Relaxed structures: Cs2PdS2

Films of Cs2PdS2 with (010) faces were cut to different thicknesses. Each has the bulk's composition, and bare surfaces. Indices refer to the conventional cell of the ordered crystal (Immm). The in-plane lattice was held at the bulk's, and all atoms relaxed.

Cs2PdS2 (Immm), relaxed in HSE06 (our DFT code):
{"group": "Immm", "cell": {"a": 3.707, "b": 7.58, "c": 10.458}, "sites": [["Cs", "4i", 0, 0, 0.3111], ["Pd", "2b", 0, 0.5, 0.5], ["S", "4g", 0, 0.1997, 0]]}

Cs2PdS2 (Immm), relaxed in r2SCAN+SOC (our DFT code):
{"group": "Immm", "cell": {"a": 3.716, "b": 7.562, "c": 10.447}, "sites": [["Cs", "4i", 0, 0, 0.31], ["Pd", "2b", 0, 0.5, 0.5], ["S", "4g", 0, 0.2015, 0]]}

Cs2PdS2 (Immm), relaxed in LDA (SIESTA):
{"group": "Immm", "cell": {"a": 3.666, "b": 7.224, "c": 10.106}, "sites": [["Cs", "4i", 0, 0, 0.3088], ["Pd", "2b", 0, 0.5, 0.5], ["S", "4g", 0, 0.207, 0]]}

The (010) surface of Cs2PdS2 (Immm), 7.4 Å film, relaxed in HSE06 (our DFT code):
10
Lattice="10.4593 0 0 0 3.7069 0 0 0 19.6615" pbc="T T F"
S 5.23 1.853 6.932
Cs 2.158 1.853 7.816
Cs 8.301 1.853 7.816
Pd 5.23 0 8.463
S 0 0 9.697
S 5.23 1.853 9.964
Pd 0 1.853 11.198
Cs 3.071 0 11.846
Cs 7.388 0 11.846
S 0 0 12.729

The (010) surface of Cs2PdS2 (Immm), 7.4 Å film, relaxed in PBEsol (our DFT code):
10
Lattice="10.2785 0 0 0 3.6922 0 0 0 19.6615" pbc="T T F"
S 5.139 1.846 6.912
Cs 2.117 1.846 7.891
Cs 8.162 1.846 7.891
Pd 5.139 0 8.432
S 0 0 9.755
S 5.139 1.846 9.906
Pd 0 1.846 11.229
Cs 3.023 0 11.77
Cs 7.256 0 11.77
S 0 0 12.749

The (010) surface of Cs2PdS2 (Immm), 7.4 Å film, relaxed in r2SCAN (our DFT code):
10
Lattice="10.4467 0 0 0 3.7163 0 0 0 19.6615" pbc="T T F"
S 5.223 1.858 6.85
Cs 2.16 1.858 7.844
Cs 8.287 1.858 7.844
Pd 5.223 0 8.395
S 0 0 9.753
S 5.223 1.858 9.908
Pd 0 1.858 11.267
Cs 3.064 0 11.817
Cs 7.383 0 11.817
S 0 0 12.811

The (010) surface of Cs2PdS2 (Immm), 7.4 Å film, relaxed in r2SCAN+SOC (our DFT code):
10
Lattice="10.4469 0 0 0 3.7157 0 0 0 19.6615" pbc="T T F"
S 5.223 1.858 6.851
Cs 2.16 1.858 7.844
Cs 8.287 1.858 7.844
Pd 5.223 0 8.396
S 0 0 9.752
S 5.223 1.858 9.91
Pd 0 1.858 11.266
Cs 3.064 0 11.817
Cs 7.383 0 11.817
S 0 0 12.811

The (010) surface of Cs2PdS2 (Immm), 7.4 Å film, relaxed in LDA (SIESTA):
10
Lattice="10.1067 0 0 0 3.6658 0 0 0 19.6615" pbc="T T F"
S 5.053 1.833 6.87
Cs 2.085 1.833 7.939
Cs 8.022 1.833 7.939
Pd 5.053 0 8.402
S 0 0 9.777
S 5.053 1.833 9.885
Pd 0 1.833 11.26
Cs 2.969 0 11.723
Cs 7.138 0 11.723
S 0 0 12.791

The (010) surface of Cs2PdS2 (Immm), 11.0 Å film, relaxed in HSE06 (our DFT code):
15
Lattice="10.4593 0 0 0 3.7069 0 0 0 23.3421" pbc="T T F"
S 5.23 1.853 6.531
Cs 2.224 1.853 7.89
Cs 8.235 1.853 7.89
Pd 5.23 0 8.048
S 5.23 1.853 9.554
S 0 0 10.127
Cs 3.26 0 11.671
Cs 7.2 0 11.671
Pd 0 1.853 11.671
S 0 0 13.215
S 5.23 1.853 13.788
Pd 5.23 0 15.294
Cs 2.224 1.853 15.452
Cs 8.235 1.853 15.452
S 5.23 1.853 16.811

The (010) surface of Cs2PdS2 (Immm), 11.0 Å film, relaxed in PBEsol (our DFT code):
15
Lattice="10.2785 0 0 0 3.6922 0 0 0 23.3421" pbc="T T F"
S 5.139 1.846 6.633
Cs 2.169 1.846 8.007
Cs 8.11 1.846 8.007
Pd 5.139 0 8.138
S 5.139 1.846 9.62
S 0 0 10.152
Cs 3.199 0 11.671
Cs 7.08 0 11.671
Pd 0 1.846 11.671
S 0 0 13.19
S 5.139 1.846 13.722
Pd 5.139 0 15.204
Cs 2.169 1.846 15.335
Cs 8.11 1.846 15.335
S 5.139 1.846 16.709

The (010) surface of Cs2PdS2 (Immm), 11.0 Å film, relaxed in r2SCAN (our DFT code):
15
Lattice="10.4467 0 0 0 3.7163 0 0 0 23.3421" pbc="T T F"
S 5.223 1.858 6.512
Cs 2.212 1.858 7.905
Cs 8.235 1.858 7.905
Pd 5.223 0 8.042
S 5.223 1.858 9.559
S 0 0 10.117
Cs 3.244 0 11.671
Cs 7.203 0 11.671
Pd 0 1.858 11.671
S 0 0 13.225
S 5.223 1.858 13.783
Pd 5.223 0 15.301
Cs 2.212 1.858 15.437
Cs 8.235 1.858 15.437
S 5.223 1.858 16.83

The (010) surface of Cs2PdS2 (Immm), 11.0 Å film, relaxed in r2SCAN+SOC (our DFT code):
15
Lattice="10.4469 0 0 0 3.7157 0 0 0 23.3421" pbc="T T F"
S 5.223 1.858 6.512
Cs 2.212 1.858 7.905
Cs 8.235 1.858 7.905
Pd 5.223 0 8.042
S 5.223 1.858 9.56
S 0 0 10.117
Cs 3.244 0 11.671
Cs 7.203 0 11.671
Pd 0 1.858 11.671
S 0 0 13.225
S 5.223 1.858 13.782
Pd 5.223 0 15.3
Cs 2.212 1.858 15.437
Cs 8.235 1.858 15.437
S 5.223 1.858 16.83

The (010) surface of Cs2PdS2 (Immm), 11.0 Å film, relaxed in LDA (SIESTA):
15
Lattice="10.1067 0 0 0 3.6658 0 0 0 23.3421" pbc="T T F"
S 5.053 1.833 6.675
Cs 2.124 1.833 8.077
Cs 7.982 1.833 8.077
Pd 5.053 0 8.19
S 5.053 1.833 9.678
S 0 0 10.145
Cs 3.124 0 11.671
Cs 6.982 0 11.671
Pd 0 1.833 11.671
S 0 0 13.197
S 5.053 1.833 13.664
Pd 5.053 0 15.152
Cs 2.124 1.833 15.265
Cs 7.982 1.833 15.265
S 5.053 1.833 16.667

The (010) surface of Cs2PdS2 (Immm), 14.7 Å film, relaxed in HSE06 (our DFT code):
20
Lattice="10.4593 0 0 0 3.7069 0 0 0 27.0228" pbc="T T F"
S 5.23 1.853 6.601
Cs 2.207 1.853 7.809
Cs 8.253 1.853 7.809
Pd 5.23 0 8.125
S 5.23 1.853 9.629
S 0 0 9.85
Pd 0 1.853 11.365
Cs 3.275 0 11.732
Cs 7.184 0 11.732
S 0 0 12.894
S 5.23 1.853 14.129
Cs 1.955 1.853 15.291
Cs 8.505 1.853 15.291
Pd 5.23 0 15.658
S 5.23 1.853 17.173
S 0 0 17.394
Pd 0 1.853 18.898
Cs 3.023 0 19.214
Cs 7.436 0 19.214
S 0 0 20.422

The (010) surface of Cs2PdS2 (Immm), 14.7 Å film, relaxed in PBEsol (our DFT code):
20
Lattice="10.2785 0 0 0 3.6922 0 0 0 27.0228" pbc="T T F"
S 5.139 1.846 6.735
Cs 2.158 1.846 7.981
Cs 8.121 1.846 7.981
Pd 5.139 0 8.248
S 5.139 1.846 9.727
S 0 0 9.969
Pd 0 1.846 11.459
Cs 3.214 0 11.78
Cs 7.065 0 11.78
S 0 0 12.964
S 5.139 1.846 14.059
Cs 1.926 1.846 15.242
Cs 8.353 1.846 15.242
Pd 5.139 0 15.564
S 5.139 1.846 17.054
S 0 0 17.296
Pd 0 1.846 18.775
Cs 2.981 0 19.042
Cs 7.297 0 19.042
S 0 0 20.287

The (010) surface of Cs2PdS2 (Immm), 14.7 Å film, relaxed in r2SCAN (our DFT code):
20
Lattice="10.4467 0 0 0 3.7163 0 0 0 27.0228" pbc="T T F"
S 5.223 1.858 6.567
Cs 2.2 1.858 7.83
Cs 8.246 1.858 7.83
Pd 5.223 0 8.103
S 5.223 1.858 9.62
S 0 0 9.879
Pd 0 1.858 11.403
Cs 3.258 0 11.728
Cs 7.188 0 11.728
S 0 0 12.941
S 5.223 1.858 14.082
Cs 1.965 1.858 15.295
Cs 8.482 1.858 15.295
Pd 5.223 0 15.62
S 5.223 1.858 17.144
S 0 0 17.403
Pd 0 1.858 18.92
Cs 3.023 0 19.192
Cs 7.424 0 19.192
S 0 0 20.456

The (010) surface of Cs2PdS2 (Immm), 14.7 Å film, relaxed in r2SCAN+SOC (our DFT code):
20
Lattice="10.4469 0 0 0 3.7157 0 0 0 27.0228" pbc="T T F"
S 5.223 1.858 6.566
Cs 2.2 1.858 7.83
Cs 8.247 1.858 7.83
Pd 5.223 0 8.103
S 5.223 1.858 9.62
S 0 0 9.877
Pd 0 1.858 11.402
Cs 3.258 0 11.728
Cs 7.189 0 11.728
S 0 0 12.941
S 5.223 1.858 14.082
Cs 1.965 1.858 15.295
Cs 8.482 1.858 15.295
Pd 5.223 0 15.621
S 5.223 1.858 17.145
S 0 0 17.403
Pd 0 1.858 18.92
Cs 3.023 0 19.193
Cs 7.424 0 19.193
S 0 0 20.457

The (010) surface of Cs2PdS2 (Immm), 14.7 Å film, relaxed in LDA (SIESTA):
20
Lattice="10.1067 0 0 0 3.6658 0 0 0 27.0228" pbc="T T F"
S 5.053 1.833 6.791
Cs 2.12 1.833 8.086
Cs 7.987 1.833 8.086
Pd 5.053 0 8.313
S 5.053 1.833 9.799
S 0 0 10.027
Pd 0 1.833 11.524
Cs 3.14 0 11.805
Cs 6.966 0 11.805
S 0 0 13.034
S 5.053 1.833 13.989
Cs 1.913 1.833 15.217
Cs 8.194 1.833 15.217
Pd 5.053 0 15.499
S 5.053 1.833 16.995
S 0 0 17.224
Pd 0 1.833 18.71
Cs 2.934 0 18.937
Cs 7.173 0 18.937
S 0 0 20.232

The (010) surface of Cs2PdS2 (Immm), 18.4 Å film, relaxed in HSE06 (our DFT code):
25
Lattice="10.4593 0 0 0 3.7069 0 0 0 30.7035" pbc="T T F"
S 5.23 1.853 6.487
Cs 2.216 1.853 7.766
Cs 8.243 1.853 7.766
Pd 5.23 0 8.008
S 5.23 1.853 9.513
S 0 0 9.891
Pd 0 1.853 11.419
Cs 3.259 0 11.621
Cs 7.2 0 11.621
S 0 0 12.955
S 5.23 1.853 13.85
Pd 5.23 0 15.352
Cs 1.968 1.853 15.352
Cs 8.491 1.853 15.352
S 5.23 1.853 16.853
S 0 0 17.748
Cs 3.259 0 19.082
Cs 7.2 0 19.082
Pd 0 1.853 19.284
S 0 0 20.812
S 5.23 1.853 21.19
Pd 5.23 0 22.696
Cs 2.216 1.853 22.938
Cs 8.243 1.853 22.938
S 5.23 1.853 24.217

The (010) surface of Cs2PdS2 (Immm), 18.4 Å film, relaxed in PBEsol (our DFT code):
25
Lattice="10.2785 0 0 0 3.6922 0 0 0 30.7035" pbc="T T F"
S 5.139 1.846 6.688
Cs 2.164 1.846 7.99
Cs 8.114 1.846 7.99
Pd 5.139 0 8.198
S 5.139 1.846 9.678
S 0 0 10.045
Pd 0 1.846 11.547
Cs 3.197 0 11.728
Cs 7.081 0 11.728
S 0 0 13.059
S 5.139 1.846 13.872
Pd 5.139 0 15.352
Cs 1.936 1.846 15.352
Cs 8.343 1.846 15.352
S 5.139 1.846 16.831
S 0 0 17.645
Cs 3.197 0 18.975
Cs 7.081 0 18.975
Pd 0 1.846 19.157
S 0 0 20.659
S 5.139 1.846 21.025
Pd 5.139 0 22.506
Cs 2.164 1.846 22.713
Cs 8.114 1.846 22.713
S 5.139 1.846 24.016

The (010) surface of Cs2PdS2 (Immm), 18.4 Å film, relaxed in r2SCAN (our DFT code):
25
Lattice="10.4467 0 0 0 3.7163 0 0 0 30.7035" pbc="T T F"
S 5.223 1.858 6.469
Cs 2.207 1.858 7.789
Cs 8.24 1.858 7.789
Pd 5.223 0 8.002
S 5.223 1.858 9.519
S 0 0 9.907
Pd 0 1.858 11.443
Cs 3.243 0 11.627
Cs 7.204 0 11.627
S 0 0 12.989
S 5.223 1.858 13.841
Pd 5.223 0 15.352
Cs 1.975 1.858 15.352
Cs 8.471 1.858 15.352
S 5.223 1.858 16.863
S 0 0 17.715
Cs 3.243 0 19.077
Cs 7.204 0 19.077
Pd 0 1.858 19.26
S 0 0 20.797
S 5.223 1.858 21.184
Pd 5.223 0 22.701
Cs 2.207 1.858 22.914
Cs 8.24 1.858 22.914
S 5.223 1.858 24.235

The (010) surface of Cs2PdS2 (Immm), 18.4 Å film, relaxed in r2SCAN+SOC (our DFT code):
25
Lattice="10.4469 0 0 0 3.7157 0 0 0 30.7035" pbc="T T F"
S 5.223 1.858 6.468
Cs 2.207 1.858 7.789
Cs 8.24 1.858 7.789
Pd 5.223 0 8.002
S 5.223 1.858 9.52
S 0 0 9.905
Pd 0 1.858 11.443
Cs 3.243 0 11.627
Cs 7.204 0 11.627
S 0 0 12.989
S 5.223 1.858 13.84
Pd 5.223 0 15.352
Cs 1.976 1.858 15.352
Cs 8.471 1.858 15.352
S 5.223 1.858 16.864
S 0 0 17.715
Cs 3.243 0 19.077
Cs 7.204 0 19.077
Pd 0 1.858 19.261
S 0 0 20.798
S 5.223 1.858 21.184
Pd 5.223 0 22.702
Cs 2.207 1.858 22.915
Cs 8.24 1.858 22.915
S 5.223 1.858 24.236

The (010) surface of Cs2PdS2 (Immm), 18.4 Å film, relaxed in LDA (SIESTA):
25
Lattice="10.1067 0 0 0 3.6658 0 0 0 30.7035" pbc="T T F"
S 5.053 1.833 6.79
Cs 2.123 1.833 8.129
Cs 7.984 1.833 8.129
Pd 5.053 0 8.31
S 5.053 1.833 9.797
S 0 0 10.12
Pd 0 1.833 11.629
Cs 3.123 0 11.794
Cs 6.983 0 11.794
S 0 0 13.145
S 5.053 1.833 13.867
Pd 5.053 0 15.352
Cs 1.918 1.833 15.352
Cs 8.189 1.833 15.352
S 5.053 1.833 16.836
S 0 0 17.559
Cs 3.123 0 18.91
Cs 6.983 0 18.91
Pd 0 1.833 19.075
S 0 0 20.583
S 5.053 1.833 20.907
Pd 5.053 0 22.393
Cs 2.123 1.833 22.575
Cs 7.984 1.833 22.575
S 5.053 1.833 23.913
